Relaxed surfaces of Ni4Co3B3 (P63mc)

Miller indices refer to the conventional cell with roughly a = 6.9 Å, c = 4.2 Å. A slab's termination, or an adsorbate's site, needn't be the most stable one. Unless it was free, the lattice is the bulk crystal's, which may come from another functional.

A (10-10) slab (12 B, 12 Co and 16 Ni atoms, net moment 13.9 μB), relaxed in PBEsol:
40
Lattice="4.2568 0 0 0 6.9275 0 0 0 24.9486" pbc="T T F"
Co 2.095 3.464 7.143
Ni 0.85 1.335 7.345
Ni 0.85 5.593 7.345
B 3.196 1.889 7.51
B 3.196 5.038 7.51
Ni 3.014 0 8.026
Ni 4.233 3.464 8.314
B 1.13 0 8.725
Co 2.148 2.205 9.221
Co 2.148 4.723 9.221
Co 0.018 1.304 9.77
Co 0.018 5.624 9.77
B 3.371 3.464 10.167
Ni 2.152 0 10.469
Ni 0.897 3.464 10.992
B 1.189 1.505 11.361
B 1.189 5.423 11.361
Ni 3.016 2.187 11.723
Ni 3.016 4.74 11.723
Co 0.02 0 11.947
Co 2.148 0 13.001
Ni 0.888 2.187 13.225
Ni 0.888 4.74 13.225
B 3.318 1.505 13.588
B 3.318 5.423 13.588
Ni 3.025 3.464 13.957
Ni 0.023 0 14.48
B 1.243 3.464 14.782
Co 2.147 1.304 15.179
Co 2.147 5.624 15.179
Co 0.02 2.205 15.728
Co 0.02 4.723 15.728
B 3.258 0 16.224
Ni 2.105 3.464 16.634
Ni 0.886 0 16.922
B 1.068 1.889 17.439
B 1.068 5.038 17.439
Ni 2.979 1.335 17.604
Ni 2.979 5.593 17.604
Co 4.223 3.464 17.806

A (0001) slab (18 B, 18 Co and 24 Ni atoms, net moment 18.4 μB), relaxed in PBEsol with the first 20 atoms held:
60
Lattice="6.9275 0 0 -3.4637 5.9994 0 0 0 25.8169" pbc="T T F"
Ni 3.464 2 11.28
Co -1.268 3.267 11.267
Co 1.268 3.267 11.267
Co 0 5.464 11.267
Ni 1.29 0.745 12.123
Ni 5.638 0.745 12.123
Ni 3.464 4.51 12.123
B 0 2.259 12.422
B -1.507 4.87 12.422
B 1.507 4.87 12.422
Co 3.464 0.535 13.395
Co 2.195 2.732 13.395
Co 4.732 2.732 13.395
Ni 0 4 13.408
Ni 0 1.489 14.252
Ni -2.174 5.255 14.252
Ni 2.174 5.255 14.252
B 1.956 1.129 14.55
B 4.971 1.129 14.55
B 3.464 3.74 14.55
Co -1.298 3.25 7.05
Co 1.298 3.25 7.05
Co 0 5.498 7.05
Ni 3.464 2 7.196
Ni 1.317 0.76 7.952
Ni 5.611 0.76 7.952
Ni 3.464 4.479 7.952
B 0 2.257 8.11
B -1.509 4.871 8.11
B 1.509 4.871 8.11
Co 3.464 0.53 9.129
Co 2.191 2.735 9.129
Co 4.736 2.735 9.129
Ni 0 4 9.173
Ni 0 1.51 9.991
Ni -2.156 5.244 9.991
Ni 2.156 5.244 9.991
B 1.949 1.125 10.294
B 4.979 1.125 10.294
B 3.464 3.749 10.294
Co -1.27 3.266 15.526
Co 1.27 3.266 15.526
Co 0 5.466 15.526
Ni 3.464 2 15.556
Ni 1.284 0.741 16.359
Ni 5.643 0.741 16.359
Ni 3.464 4.516 16.359
B 0 2.274 16.696
B -1.495 4.863 16.696
B 1.495 4.863 16.696
Co 3.464 0.5 17.679
Co 2.165 2.75 17.679
Co 4.763 2.75 17.679
Ni 0 4 17.67
B 1.869 1.079 18.522
B 5.058 1.079 18.522
Ni 0 1.566 18.491
B 3.464 3.841 18.522
Ni -2.108 5.216 18.491
Ni 2.108 5.216 18.491

A (11-20) slab (18 B, 18 Co and 24 Ni atoms, net moment 19.5 μB), relaxed in PBEsol with the first 20 atoms held:
60
Lattice="4.2568 0 0 0 11.9988 0 0 0 23.1428" pbc="T T F"
Co 2.134 0.535 10.474
Ni 0.019 2 10.474
B 3.289 3.74 10.474
Ni 0.862 4.51 10.474
Ni 2.991 7.488 10.474
B 1.161 8.258 10.474
Ni 2.147 9.999 10.474
Co 0.006 11.464 10.474
Co 2.134 2.732 11.742
Co 0.006 9.267 11.742
Ni 2.991 5.255 11.763
Ni 0.862 6.744 11.763
B 3.289 1.129 11.981
B 1.161 10.869 11.981
B 1.161 4.87 12.43
B 3.289 7.129 12.43
Ni 0.862 0.745 12.648
Ni 2.991 11.254 12.648
Co 0.006 3.267 12.669
Co 2.134 8.732 12.669
Ni 3.015 1.578 7.097
B 1.201 2.3 7.142
Ni 2.171 4.01 7.076
Co 4.162 5.527 7.135
Co 2.034 6.472 7.135
Ni 0.043 7.989 7.076
B 3.329 9.699 7.142
Ni 0.887 10.421 7.097
Ni 0.866 0.756 8.286
Co 0.004 3.29 8.257
Co 2.132 8.709 8.257
Ni 2.995 11.243 8.286
B 1.175 4.88 8.485
B 3.304 7.119 8.485
B 3.284 1.123 8.955
B 1.156 10.876 8.955
Co 2.13 2.747 9.214
Ni 2.975 5.252 9.225
Ni 0.847 6.747 9.225
Co 0.002 9.251 9.214
Ni 2.963 1.445 13.922
Ni 2.111 4.023 13.937
Co 0.01 5.454 13.932
Co 2.139 6.545 13.932
Ni 4.239 7.976 13.937
Ni 0.834 10.554 13.922
B 1.158 2.233 13.967
B 3.287 9.766 13.967
Co 4.194 3.182 15.196
Co 2.066 8.816 15.196
Ni 0.893 0.698 15.346
Ni 3.021 11.3 15.346
B 0.992 4.773 15.665
B 3.121 7.225 15.665
B 3.312 1.285 15.854
Ni 2.959 5.237 15.917
Ni 0.831 6.762 15.917
B 1.184 10.714 15.854
Co 2.075 2.784 15.958
Co 4.203 9.214 15.958

A (10-11) slab (18 B, 18 Co and 24 Ni atoms, net moment 19.5 μB), relaxed in PBEsol with the first 26 atoms held:
60
Lattice="6.9275 0 0 3.4637 7.3562 0 0 0 24.6386" pbc="T T F"
Co 4.732 7.158 10.327
Co 9.123 7.158 10.327
Ni 5.638 4.801 10.44
Ni 8.217 4.801 10.44
Co 3.464 3.262 10.482
B 6.927 1.293 10.685
Co 3.464 5.366 11.598
Ni 6.927 2.979 11.732
Ni 6.927 6.64 11.745
Co 2.195 1.47 11.753
Co 4.732 1.47 11.753
B 1.956 3.445 11.767
B 4.971 3.445 11.767
B 4.971 6.519 12.196
B 8.884 6.519 12.196
Ni 6.927 0.444 12.497
Ni 5.638 4.818 13.037
Ni 8.217 4.818 13.037
Ni 3.464 3.306 13.076
B 3.464 1.316 13.278
Co 1.268 2.265 13.799
Co 5.659 2.265 13.799
Ni 5.638 7.264 13.911
Ni 8.217 7.264 13.911
Co 3.464 5.725 13.953
B 6.927 3.756 14.157
Co 3.464 0.586 7.21
Co 3.464 2.797 8.223
B 1.947 0.896 8.35
B 4.98 0.896 8.35
Co 5.62 6.211 8.318
Co 8.235 6.211 8.318
Ni 6.927 0.432 8.407
Ni 6.927 4.189 8.502
B 1.994 4.117 8.64
B 4.934 4.117 8.64
Ni 3.464 5.334 9.03
Ni 1.295 2.357 9.486
Ni 5.633 2.357 9.486
Ni 3.464 0.847 9.69
B 6.927 6.2 9.777
Co 6.927 0.47 15.18
Ni 3.464 1.719 15.188
Co 2.235 3.943 15.2
Co 4.693 3.943 15.2
Ni 6.927 5.445 15.197
B 4.948 5.956 15.294
B 8.907 5.956 15.294
B 1.515 1.64 15.655
B 5.412 1.64 15.655
Ni 6.927 2.92 15.977
Ni 5.651 7.312 16.525
Ni 8.204 7.312 16.525
Ni 3.464 5.863 16.612
B 3.464 3.93 16.942
Co 5.549 4.805 17.135
Co 8.306 4.805 17.135
Ni 2.192 2.497 17.241
Ni 4.735 2.497 17.241
B 6.927 6.108 17.35

A (21-30) slab (30 B, 30 Co and 40 Ni atoms, net moment 33 μB), relaxed in PBEsol with the first 38 atoms held:
100
Lattice="4.2568 0 0 0 18.3284 0 0 0 26.2183" pbc="T T F"
Ni 2.991 14.554 10.982
B 1.161 5.806 11.131
B 3.289 2.049 11.397
Ni 0.862 11.629 11.545
Co 0.006 4.278 11.668
B 3.289 10.874 11.691
B 1.161 18.159 11.824
Co 0.006 16.54 11.892
Ni 0.019 9.164 12.02
Ni 0.862 1.797 12.124
Co 2.134 7.726 12.296
Ni 2.991 0.334 12.406
Ni 0.862 14.067 12.389
Co 0.006 6.675 12.499
Ni 2.991 12.604 12.671
Ni 2.147 5.237 12.775
Co 2.134 16.19 12.903
B 3.289 14.571 12.971
B 1.161 3.527 13.104
Co 2.134 10.123 13.127
Ni 2.991 2.771 13.25
B 1.161 12.352 13.398
B 3.289 8.594 13.664
Ni 0.862 18.175 13.813
Co 0.006 10.824 13.936
B 3.289 17.419 13.958
B 1.161 6.376 14.091
Co 0.006 4.757 14.159
Ni 0.019 15.71 14.287
Ni 0.862 8.342 14.392
Co 2.134 14.272 14.564
Ni 0.862 2.284 14.657
Ni 2.991 6.88 14.673
Co 0.006 13.221 14.766
Ni 2.991 0.822 14.938
Ni 2.147 11.783 15.043
B 3.289 2.788 15.239
Co 2.134 4.407 15.171
Ni 0.892 16.757 7.141
B 3.314 16.097 7.299
Ni 0.033 14.397 7.559
Co 2.029 12.921 7.9
Ni 0.835 0.982 7.985
Co 4.158 11.992 8.075
Ni 2.992 17.815 8.18
B 3.195 1.446 8.348
Ni 2.167 10.494 8.304
Co 2.089 3.048 8.507
Co 2.133 15.325 8.593
B 1.199 8.828 8.696
Ni 3.014 8.109 8.782
B 1.12 17.601 8.855
B 3.303 13.806 9.106
B 3.204 4.406 9.364
Ni 0.842 5.03 9.362
Co 0.002 16.036 9.425
B 1.171 11.618 9.523
Ni 4.224 2.666 9.642
Co 0.001 10.012 9.602
Ni 0.847 13.592 9.903
Co 2.121 1.18 10.049
Ni 0.863 7.527 10.109
Ni 2.973 12.117 10.179
Co 4.245 0.15 10.258
Ni 2.995 6.056 10.406
Ni 2.135 17.022 10.5
Co 2.127 9.659 10.641
B 3.282 8.021 10.692
Co 2.131 3.578 10.871
B 1.178 15.318 10.857
B 1.166 10.049 15.397
Co 2.127 16.677 15.392
Ni 2.967 9.27 15.509
B 1.214 0.547 15.682
Ni 0.832 6.452 16.048
B 3.266 15.092 15.965
B 3.291 5.685 16.239
Co 0.002 17.376 16.179
Co 4.207 11.203 16.431
Ni 4.23 3.93 16.549
B 1.031 12.833 16.59
Ni 0.88 14.839 16.636
Co 2.123 2.501 16.818
Ni 2.983 13.32 16.838
Co 0.002 1.442 16.955
Ni 0.901 8.815 17.047
Ni 3.028 7.459 17.305
Co 2.085 10.96 17.268
B 3.333 9.486 17.441
Ni 2.096 18.298 17.44
Co 2.056 5.028 17.62
Ni 2.978 15.951 17.679
B 1.066 16.534 17.666
B 1.197 6.979 17.92
Co 4.191 5.546 18.296
B 3.127 3.609 18.41
Co 4.225 17.937 18.535
B 1.049 1.26 18.678
Ni 0.848 3.215 18.73
Ni 2.992 1.742 18.966

A (20-21) slab (30 B, 30 Co and 40 Ni atoms, net moment 32.6 μB), relaxed in PBEsol with the first 34 atoms held:
100
Lattice="6.9275 0 0 3.4637 10.4151 0 0 0 25.9774" pbc="T T F"
Co 6.927 1.46 11.081
Ni 3.464 5.066 11.145
Ni 3.464 9.302 11.059
Co 6.927 3.816 11.432
Ni 6.927 6.41 11.468
B 5.42 5.103 11.611
B 8.435 5.103 11.611
B 3.464 7.493 11.914
B 6.927 10.087 11.929
Co 5.659 8.562 12.088
Co 8.196 8.562 12.088
B 1.507 2.062 12.232
B 5.42 2.062 12.232
Ni 3.464 1.611 12.354
Co 1.268 0.195 12.877
Co 5.659 0.195 12.877
Ni 2.174 3.779 12.971
Ni 4.753 3.779 12.971
Ni 2.174 6.377 12.98
Ni 4.753 6.377 12.98
Ni 6.927 2.367 13.511
Co 6.927 4.94 13.533
Ni 3.464 8.546 13.597
Co 6.927 7.296 13.884
Ni 6.927 9.89 13.92
B 5.42 8.582 14.063
B 8.435 8.582 14.063
B 6.927 0.558 14.366
B 3.464 3.151 14.381
Co 2.195 1.626 14.54
Co 4.732 1.626 14.54
B 5.42 5.541 14.684
B 8.435 5.541 14.684
Ni 3.464 5.09 14.806
B 3.464 0.815 7.131
B 6.927 3.102 7.124
Co 1.334 1.571 7.28
Co 5.594 1.571 7.28
Ni 6.927 5.013 7.465
B 5.095 5.592 7.573
B 8.76 5.592 7.573
Co 2.115 3.711 7.896
Co 4.812 3.711 7.896
Ni 5.725 9.965 8.136
Ni 8.13 9.965 8.136
Ni 5.65 7.334 8.155
Ni 8.205 7.334 8.155
Ni 3.464 5.846 8.544
Co 3.464 8.375 8.569
Ni 3.464 1.771 8.77
Co 6.927 0.258 8.931
Ni 6.927 2.936 9.077
B 1.483 1.605 9.199
B 5.444 1.605 9.199
B 3.464 3.991 9.376
B 6.927 6.652 9.483
Co 5.655 5.107 9.641
Co 8.2 5.107 9.641
B 4.956 9.001 9.699
B 8.899 9.001 9.699
Ni 6.927 8.598 9.936
Co 4.726 7.144 10.431
Co 9.129 7.144 10.431
Ni 2.159 0.298 10.543
Ni 4.769 0.298 10.543
Ni 2.154 2.938 10.533
Ni 4.774 2.938 10.533
Co 1.27 3.67 15.3
Co 5.657 3.67 15.3
Ni 4.745 9.843 15.428
Ni 9.11 9.843 15.428
Ni 4.765 7.265 15.45
Ni 9.09 7.265 15.45
Ni 6.927 5.839 15.952
Co 6.927 8.406 16.005
Ni 6.927 1.645 16.075
Co 3.464 0.364 16.286
Ni 3.464 2.994 16.344
B 1.957 1.679 16.585
B 4.971 1.679 16.585
B 6.927 3.907 16.798
Co 2.18 5.133 16.925
Co 4.748 5.133 16.925
B 3.464 6.676 16.87
B 5.404 9.028 17.174
B 8.451 9.028 17.174
Ni 3.464 8.581 17.305
Ni 1.287 0.341 17.817
Ni 5.641 0.341 17.817
Co 5.666 7.142 17.799
Co 8.189 7.142 17.799
Ni 1.322 2.984 17.952
Ni 5.605 2.984 17.952
Co 3.464 1.555 18.252
Ni 6.927 9.391 18.306
Ni 6.927 5.109 18.356
Co 3.464 3.886 18.617
B 1.885 5.009 18.841
B 5.042 5.009 18.841
Ni 3.464 6.291 18.757
